Relaxed structures from a DFT study of Ga on Si's site at the 90° Shockley partial in Si (Fd-3m)

They can include metastable forms and reference structures, such as a clean host or a free molecule. Learned potentials proposed many of the starting structures, and made any amorphous part.

The defect in the dipole's cell (GaSi575, charge +1, net moment 0.2 μB), relaxed in r2SCAN:
576
Lattice="18.8433 -18.9121 -0.0004 21.0148 18.9121 -0.0003 0 0 15.3992" pbc="T T T"
Si 16.452 -12.985 0.049
Si 23.08 -12.991 0.047
Si 18.668 -12.2 0.042
Si 25.255 -12.159 0.038
Si 11.932 -9.839 0.033
Si 18.638 -9.838 -0.001
Si 14.171 -9.042 0
Si 9.707 -5.784 0.048
Si 30.723 5.816 0.043
Si 32.952 6.677 0.049
Si 26.256 9.065 0.001
Si 28.495 9.864 0.033
Si 15.164 12.169 0.034
Si 21.753 12.214 0.04
Si 17.339 13.002 0.041
Si 23.969 13.001 0.049
Si 21.003 -16.15 0.104
Si 16.549 -15.346 0.092
Si 7.476 -6.65 0.053
Si 9.697 -3.369 0.069
Si 31.779 -2.887 0.1
Si 5.066 -2.746 0.11
Si 35.349 2.764 0.105
Si 8.647 2.894 0.13
Si 30.737 3.407 0.056
Si 4.339 3.567 0.104
Si 17.234 15.355 0.096
Si 23.867 15.362 0.094
Si 19.413 16.164 0.101
Si 37.931 -0.392 0.191
Si 2.475 0.404 0.195
Si 35.667 0.406 0.25
Si 4.733 -0.392 0.263
Si 31.348 -0.604 0.403
Si 9.089 0.617 0.535
Si 11.361 0.626 1.423
Ga 29.031 -0.614 1.518
Si 15.75 -0.396 1.689
Si 24.706 0.407 1.699
Si 26.363 -5.935 1.849
Si 26.446 -3.601 1.82
Si 13.152 -3.472 1.824
Si 19.908 -3.539 1.827
Si 28.664 -2.945 1.821
Si 15.453 -2.741 1.818
Si 22.146 -2.734 1.818
Si 22.436 -0.385 1.752
Si 18.014 0.395 1.751
Si 18.291 2.745 1.814
Si 24.985 2.755 1.821
Si 11.777 2.907 1.783
Si 27.282 3.491 1.828
Si 13.992 3.592 1.8
Si 20.526 3.551 1.826
Si 14.054 5.931 1.841
Si 15.292 -9.836 1.93
Si 21.942 -9.848 1.919
Si 28.518 -9.801 1.865
Si 17.525 -9.054 1.918
Si 24.138 -9.045 1.909
Si 30.733 -6.794 1.859
Si 17.561 -6.69 1.876
Si 24.161 -6.703 1.87
Si 13.086 -5.851 1.879
Si 19.794 -5.9 1.867
Si 20.634 5.911 1.866
Si 27.341 5.871 1.879
Si 16.259 6.702 1.863
Si 22.866 6.703 1.876
Si 9.685 6.795 1.86
Si 16.281 9.047 1.905
Si 22.9 9.067 1.918
Si 11.904 9.803 1.863
Si 18.477 9.854 1.916
Si 25.13 9.853 1.93
Si 17.687 -16.14 2.024
Si 19.887 -15.35 2.02
Si 13.084 -13.013 1.981
Si 19.781 -12.994 1.973
Si 15.313 -12.208 1.968
Si 21.98 -12.202 1.965
Si 10.815 -9.019 1.96
Si 10.828 -6.615 1.961
Si 32.908 -5.977 1.96
Si 6.319 -5.883 1.983
Si 32.842 -3.643 2.031
Si 6.244 -3.511 2.022
Si 34.976 -2.758 2.028
Si 8.466 -2.647 2.03
Si 31.937 2.669 2.023
Si 5.436 2.768 2.039
Si 34.166 3.524 2.018
Si 7.567 3.658 2.042
Si 7.506 5.989 1.969
Si 29.598 6.638 1.959
Si 29.611 9.042 1.959
Si 18.438 12.21 1.961
Si 25.106 12.224 1.969
Si 20.637 13.004 1.97
Si 20.528 15.361 2.017
Si 22.728 16.154 2.026
Si 1.401 -0.398 2.112
Si 39.005 0.412 2.107
Si 34.566 -0.419 2.178
Si 5.803 0.421 2.211
Si 32.246 0.318 2.348
Si 8.084 -0.311 2.394
Si 12.377 -0.305 3.418
Si 27.992 0.365 3.474
Si 25.731 -0.385 3.633
Si 14.673 0.404 3.589
Si 16.557 -3.537 3.749
Si 23.208 -3.528 3.749
Si 18.819 -2.75 3.747
Si 25.428 -2.736 3.725
Si 12.027 -2.646 3.741
Si 19.093 -0.398 3.681
Si 21.351 0.41 3.683
Si 15.001 2.747 3.717
Si 21.616 2.762 3.747
Si 17.223 3.538 3.741
Si 10.774 3.755 3.733
Si 18.636 -9.841 3.849
Si 25.223 -9.829 3.839
Si 27.421 -9.056 3.794
Si 20.851 -9.049 3.839
Si 14.199 -6.664 3.809
Si 20.884 -6.689 3.798
Si 27.424 -6.738 3.777
Si 29.65 -6.083 3.789
Si 16.454 -5.901 3.795
Si 23.098 -5.887 3.788
Si 29.654 -3.788 3.757
Si 28.378 2.686 3.771
Si 23.876 3.551 3.751
Si 17.326 5.895 3.784
Si 23.975 5.915 3.797
Si 10.779 6.06 3.773
Si 13 6.735 3.771
Si 19.54 6.699 3.795
Si 26.227 6.684 3.81
Si 13.001 9.055 3.791
Si 19.572 9.059 3.836
Si 15.197 9.835 3.832
Si 21.786 9.853 3.847
Si 16.547 -15.348 3.941
Si 16.45 -12.987 3.898
Si 23.079 -12.993 3.896
Si 18.667 -12.202 3.891
Si 25.254 -12.162 3.888
Si 11.929 -9.843 3.883
Si 14.168 -9.045 3.85
Si 7.476 -6.65 3.903
Si 9.707 -5.784 3.898
Si 9.697 -3.369 3.919
Si 30.714 3.391 3.92
Si 30.715 5.805 3.898
Si 32.945 6.671 3.901
Si 26.256 9.064 3.85
Si 28.495 9.864 3.884
Si 15.163 12.171 3.88
Si 21.753 12.214 3.889
Si 17.338 13.003 3.89
Si 23.969 13.001 3.898
Si 17.232 15.357 3.945
Si 23.867 15.361 3.943
Si 19.412 16.163 3.947
Si 21.002 -16.151 3.953
Si 31.767 -2.889 3.976
Si 5.066 -2.747 3.959
Si 37.919 -0.394 4.027
Si 2.475 0.403 4.042
Si 35.347 2.762 3.952
Si 8.648 2.894 3.98
Si 4.338 3.566 3.953
Si 4.734 -0.392 4.111
Si 35.648 0.402 4.084
Si 31.297 -0.613 4.367
Si 9.091 0.617 4.385
Si 29.037 -0.614 5.283
Si 11.362 0.626 5.273
Si 15.75 -0.396 5.539
Si 28.642 -2.901 5.635
Si 22.403 -0.383 5.616
Si 18.013 0.394 5.601
Si 24.654 0.414 5.566
Si 11.777 2.907 5.633
Si 28.52 -9.803 5.716
Si 30.743 -6.808 5.72
Si 17.559 -6.69 5.726
Si 24.163 -6.696 5.718
Si 13.086 -5.852 5.729
Si 19.791 -5.9 5.718
Si 26.369 -5.928 5.695
Si 26.429 -3.589 5.658
Si 13.152 -3.472 5.673
Si 19.903 -3.54 5.678
Si 15.453 -2.741 5.668
Si 22.137 -2.735 5.669
Si 18.291 2.744 5.663
Si 24.97 2.76 5.677
Si 27.264 3.514 5.691
Si 13.993 3.592 5.65
Si 20.526 3.55 5.675
Si 14.055 5.931 5.692
Si 20.634 5.911 5.716
Si 27.333 5.886 5.741
Si 16.26 6.702 5.712
Si 22.866 6.703 5.726
Si 9.686 6.793 5.711
Si 11.908 9.792 5.721
Si 13.087 -13.012 5.831
Si 19.781 -12.993 5.822
Si 15.315 -12.206 5.817
Si 21.981 -12.2 5.814
Si 15.292 -9.835 5.78
Si 21.944 -9.845 5.769
Si 17.524 -9.054 5.768
Si 10.814 -9.019 5.81
Si 24.141 -9.04 5.758
Si 10.828 -6.615 5.811
Si 32.916 -5.984 5.813
Si 6.319 -5.883 5.833
Si 7.506 5.988 5.82
Si 29.594 6.64 5.812
Si 16.281 9.047 5.753
Si 29.61 9.042 5.81
Si 22.899 9.067 5.768
Si 18.477 9.854 5.765
Si 25.13 9.853 5.78
Si 18.438 12.21 5.809
Si 25.106 12.223 5.818
Si 20.637 13.004 5.819
Si 17.687 -16.14 5.872
Si 19.887 -15.35 5.869
Si 32.856 -3.651 5.882
Si 6.244 -3.511 5.872
Si 34.984 -2.757 5.883
Si 8.466 -2.647 5.88
Si 38.998 0.41 5.948
Si 31.953 2.664 5.873
Si 5.436 2.767 5.889
Si 34.174 3.528 5.866
Si 7.567 3.657 5.892
Si 20.528 15.362 5.866
Si 22.727 16.154 5.873
Si 1.397 -0.399 5.956
Si 34.606 -0.41 6.045
Si 5.803 0.421 6.06
Si 8.084 -0.311 6.243
Si 32.325 0.323 6.216
Si 12.379 -0.305 7.268
Si 28.045 0.317 7.275
Si 14.675 0.403 7.441
Si 19.082 -0.398 7.539
Si 25.752 -0.393 7.452
Si 21.332 0.412 7.544
Si 27.423 -9.051 7.642
Si 20.885 -6.688 7.647
Si 27.425 -6.731 7.624
Si 29.645 -6.054 7.623
Si 16.453 -5.901 7.646
Si 23.099 -5.886 7.637
Si 29.649 -3.748 7.586
Si 16.554 -3.538 7.6
Si 23.205 -3.528 7.597
Si 18.815 -2.75 7.599
Si 25.425 -2.737 7.574
Si 12.028 -2.646 7.591
Si 15.001 2.746 7.567
Si 28.396 2.662 7.592
Si 21.61 2.764 7.601
Si 17.223 3.537 7.591
Si 23.869 3.556 7.606
Si 10.774 3.754 7.584
Si 17.327 5.894 7.633
Si 23.971 5.919 7.65
Si 10.78 6.058 7.624
Si 13.001 6.731 7.623
Si 19.541 6.698 7.645
Si 13.005 9.049 7.646
Si 16.453 -12.985 7.748
Si 23.08 -12.992 7.746
Si 18.669 -12.2 7.74
Si 25.255 -12.16 7.737
Si 11.929 -9.843 7.733
Si 18.637 -9.839 7.698
Si 25.225 -9.826 7.688
Si 14.168 -9.045 7.7
Si 20.852 -9.048 7.688
Si 14.198 -6.664 7.659
Si 9.707 -5.783 7.748
Si 30.717 5.803 7.746
Si 26.221 6.694 7.666
Si 19.572 9.058 7.686
Si 26.253 9.071 7.705
Si 15.2 9.831 7.684
Si 21.786 9.852 7.697
Si 28.494 9.866 7.734
Si 15.17 12.166 7.731
Si 21.753 12.214 7.738
Si 17.343 13.001 7.741
Si 23.968 13.002 7.747
Si 21.003 -16.15 7.801
Si 16.552 -15.345 7.79
Si 7.475 -6.649 7.753
Si 9.697 -3.368 7.769
Si 31.776 -2.887 7.818
Si 5.066 -2.746 7.809
Si 35.354 2.763 7.802
Si 8.647 2.894 7.83
Si 30.725 3.387 7.764
Si 4.339 3.567 7.802
Si 32.947 6.67 7.75
Si 17.241 15.355 7.796
Si 23.867 15.362 7.791
Si 19.418 16.164 7.799
Si 37.94 -0.391 7.884
Si 2.474 0.403 7.887
Si 35.683 0.407 7.941
Si 4.733 -0.392 7.959
Si 31.331 -0.608 8.213
Si 9.089 0.617 8.235
Si 29.067 -0.616 9.119
Si 11.361 0.625 9.123
Si 15.75 -0.396 9.394
Si 24.682 0.41 9.401
Si 26.372 -5.923 9.544
Si 26.436 -3.584 9.506
Si 13.151 -3.472 9.524
Si 19.904 -3.539 9.528
Si 28.651 -2.898 9.487
Si 15.453 -2.741 9.52
Si 22.14 -2.733 9.519
Si 22.421 -0.383 9.457
Si 18.012 0.395 9.459
Si 18.288 2.745 9.516
Si 24.977 2.756 9.522
Si 11.777 2.906 9.483
Si 27.276 3.492 9.525
Si 13.993 3.589 9.501
Si 20.523 3.55 9.529
Si 14.056 5.926 9.543
Si 15.294 -9.833 9.629
Si 21.946 -9.842 9.618
Si 28.52 -9.8 9.565
Si 17.526 -9.052 9.618
Si 24.143 -9.037 9.608
Si 30.738 -6.789 9.559
Si 17.561 -6.688 9.576
Si 24.166 -6.692 9.567
Si 13.086 -5.852 9.579
Si 19.793 -5.899 9.567
Si 20.632 5.911 9.569
Si 27.339 5.873 9.58
Si 16.261 6.699 9.563
Si 22.864 6.704 9.579
Si 9.686 6.796 9.56
Si 16.283 9.044 9.603
Si 22.898 9.068 9.62
Si 11.905 9.806 9.564
Si 18.479 9.852 9.615
Si 25.127 9.858 9.631
Si 17.692 -16.138 9.722
Si 19.891 -15.347 9.719
Si 13.09 -13.009 9.68
Si 19.784 -12.99 9.671
Si 15.317 -12.204 9.667
Si 21.983 -12.198 9.664
Si 10.815 -9.019 9.659
Si 10.828 -6.615 9.661
Si 32.918 -5.984 9.66
Si 6.318 -5.881 9.683
Si 32.86 -3.653 9.727
Si 6.243 -3.51 9.722
Si 34.988 -2.757 9.728
Si 8.466 -2.647 9.73
Si 31.96 2.666 9.721
Si 5.435 2.768 9.739
Si 34.18 3.531 9.714
Si 7.566 3.658 9.742
Si 7.506 5.99 9.669
Si 29.596 6.638 9.658
Si 29.61 9.042 9.659
Si 18.442 12.208 9.659
Si 25.105 12.227 9.669
Si 20.64 13.004 9.669
Si 20.532 15.361 9.716
Si 22.731 16.154 9.725
Si 1.409 -0.398 9.808
Si 39.018 0.414 9.8
Si 34.624 -0.408 9.89
Si 5.8 0.421 9.909
Si 8.082 -0.311 10.093
Si 32.347 0.327 10.065
Si 12.376 -0.306 11.119
Si 28.061 0.323 11.103
Si 25.77 -0.392 11.297
Si 14.671 0.403 11.292
Si 29.652 -3.744 11.441
Si 23.21 -3.526 11.446
Si 25.432 -2.736 11.423
Si 12.027 -2.646 11.441
Si 19.099 -0.399 11.39
Si 21.36 0.409 11.395
Si 15 2.746 11.419
Si 28.403 2.666 11.44
Si 17.222 3.538 11.444
Si 10.773 3.755 11.433
Si 18.639 -9.837 11.548
Si 25.226 -9.824 11.538
Si 14.17 -9.043 11.55
Si 20.854 -9.046 11.538
Si 27.424 -9.049 11.491
Si 14.2 -6.663 11.509
Si 20.887 -6.686 11.497
Si 27.427 -6.729 11.473
Si 29.647 -6.051 11.472
Si 16.455 -5.9 11.496
Si 23.102 -5.884 11.487
Si 16.558 -3.537 11.451
Si 18.82 -2.75 11.45
Si 21.616 2.762 11.451
Si 23.876 3.548 11.455
Si 17.326 5.895 11.485
Si 23.974 5.914 11.499
Si 10.779 6.059 11.473
Si 13 6.734 11.469
Si 19.539 6.7 11.496
Si 26.225 6.688 11.506
Si 13.003 9.053 11.489
Si 19.572 9.06 11.537
Si 26.255 9.068 11.55
Si 15.2 9.83 11.532
Si 21.786 9.853 11.549
Si 16.557 -15.343 11.639
Si 16.455 -12.982 11.597
Si 23.08 -12.991 11.596
Si 18.671 -12.198 11.59
Si 25.255 -12.159 11.587
Si 11.93 -9.841 11.582
Si 7.475 -6.649 11.602
Si 9.706 -5.783 11.598
Si 9.696 -3.369 11.619
Si 30.731 3.392 11.61
Si 30.719 5.807 11.594
Si 32.95 6.673 11.599
Si 28.495 9.866 11.582
Si 15.17 12.164 11.578
Si 21.753 12.215 11.59
Si 17.343 13 11.589
Si 23.968 13.003 11.6
Si 17.241 15.353 11.643
Si 23.867 15.363 11.644
Si 19.419 16.163 11.648
Si 21.003 -16.15 11.653
Si 31.784 -2.889 11.662
Si 5.066 -2.746 11.66
Si 37.952 -0.39 11.73
Si 2.475 0.404 11.743
Si 35.36 2.766 11.65
Si 8.646 2.894 11.679
Si 4.339 3.568 11.653
Si 4.733 -0.391 11.812
Si 35.703 0.411 11.782
Si 31.352 -0.607 12.05
Si 9.088 0.617 12.084
Si 29.089 -0.61 12.947
Si 11.359 0.625 12.973
Si 15.751 -0.397 13.24
Si 28.657 -2.89 13.344
Si 22.448 -0.386 13.316
Si 18.014 0.395 13.304
Si 24.726 0.405 13.264
Si 11.776 2.907 13.333
Si 28.519 -9.801 13.414
Si 30.738 -6.798 13.405
Si 17.563 -6.687 13.426
Si 24.168 -6.691 13.417
Si 13.087 -5.851 13.429
Si 19.796 -5.898 13.418
Si 26.375 -5.922 13.394
Si 26.443 -3.581 13.355
Si 13.152 -3.472 13.374
Si 19.911 -3.538 13.379
Si 15.453 -2.741 13.369
Si 22.15 -2.734 13.372
Si 18.291 2.745 13.365
Si 24.987 2.756 13.375
Si 27.279 3.503 13.369
Si 13.991 3.593 13.35
Si 20.526 3.551 13.377
Si 14.054 5.931 13.391
Si 20.634 5.911 13.417
Si 27.34 5.882 13.426
Si 16.259 6.702 13.414
Si 22.866 6.703 13.427
Si 9.685 6.795 13.409
Si 11.906 9.8 13.411
Si 13.093 -13.005 13.529
Si 19.783 -12.991 13.522
Si 15.32 -12.202 13.516
Si 21.982 -12.198 13.514
Si 15.295 -9.831 13.479
Si 21.947 -9.842 13.468
Si 17.527 -9.051 13.468
Si 10.816 -9.018 13.508
Si 24.144 -9.036 13.458
Si 10.829 -6.615 13.51
Si 32.918 -5.99 13.507
Si 6.319 -5.883 13.533
Si 7.506 5.989 13.519
Si 29.598 6.642 13.506
Si 16.281 9.047 13.455
Si 29.611 9.045 13.507
Si 22.9 9.067 13.468
Si 18.477 9.854 13.466
Si 25.13 9.853 13.48
Si 18.439 12.21 13.511
Si 25.106 12.224 13.519
Si 20.638 13.005 13.521
Si 17.688 -16.138 13.575
Si 19.889 -15.348 13.57
Si 32.859 -3.661 13.573
Si 6.244 -3.511 13.572
Si 34.988 -2.761 13.575
Si 8.466 -2.647 13.58
Si 31.967 2.677 13.568
Si 5.436 2.768 13.589
Si 34.185 3.536 13.562
Si 7.567 3.658 13.592
Si 20.529 15.362 13.568
Si 22.728 16.155 13.576
Si 1.402 -0.397 13.663
Si 34.646 -0.41 13.722
Si 39.006 0.412 13.659
Si 5.802 0.421 13.761
Si 8.083 -0.312 13.944
Si 32.382 0.342 13.891
Si 28.148 0.368 14.92
Si 12.377 -0.305 14.967
Si 14.672 0.404 15.139
Si 19.095 -0.398 15.234
Si 25.834 -0.397 15.172
Si 21.354 0.41 15.236
Si 27.423 -9.049 15.341
Si 20.889 -6.686 15.347
Si 27.426 -6.728 15.325
Si 29.649 -6.056 15.316
Si 16.455 -5.9 15.345
Si 23.106 -5.884 15.339
Si 29.649 -3.754 15.298
Si 16.558 -3.537 15.3
Si 23.223 -3.524 15.3
Si 18.82 -2.749 15.298
Si 25.453 -2.739 15.283
Si 12.027 -2.646 15.29
Si 15 2.747 15.267
Si 28.417 2.695 15.282
Si 21.618 2.762 15.298
Si 17.222 3.538 15.291
Si 23.878 3.551 15.303
Si 10.773 3.755 15.283
Si 17.326 5.896 15.334
Si 23.975 5.915 15.347
Si 10.778 6.06 15.323
Si 12.999 6.735 15.32
Si 19.54 6.7 15.345
Si 13.001 9.055 15.34
Si 25.225 -9.825 15.388
Si 20.854 -9.047 15.388
Si 14.2 -6.662 15.359
Si 26.228 6.684 15.359
Si 19.572 9.06 15.386
Si 15.197 9.834 15.384
Si 21.786 9.853 15.397
